Relaxed crystal structures

BaAl2S4 (P3121), relaxed in r2SCAN:
{"group": "P3_121", "cell": {"a": 6.532, "c": 14.615}, "sites": [["Ba", "3b", 0.3201, 0, "5/6"], ["Al", "6c", 1.042, 0.4794, 0.4153], ["S", "6c", 0.2698, 0.3408, 0.3594], ["S", "6c", 0.6915, 0.1624, 0.4554]]}

BaAl2S4 (Ama2), relaxed in r2SCAN:
{"group": "Ama2", "cell": {"a": 10.949, "b": 10.603, "c": 6.186}, "sites": [["Ba", "4a", 0, 0, 0], ["Al", "4b", 0.25, 0.2845, 1.0094], ["Al", "4b", 0.25, 0.1501, 0.4259], ["S", "8c", 0.0958, 0.2505, 0.25], ["S", "4b", 0.25, 0.1161, 0.7808], ["S", "4b", 0.25, 0.9503, 0.2886]]}

BaAl2S4 (P4/nbm), relaxed in r2SCAN:
{"group": "P4/nbm", "origin": 1, "cell": {"a": 7.811, "c": 5.911}, "sites": [["Ba", "2a", 0, 0, 0], ["Al", "2c", 0, 0.5, 0], ["Al", "2d", 0, 0.5, 0.5], ["S", "8m", 0.155, 0.655, 0.2486]]}
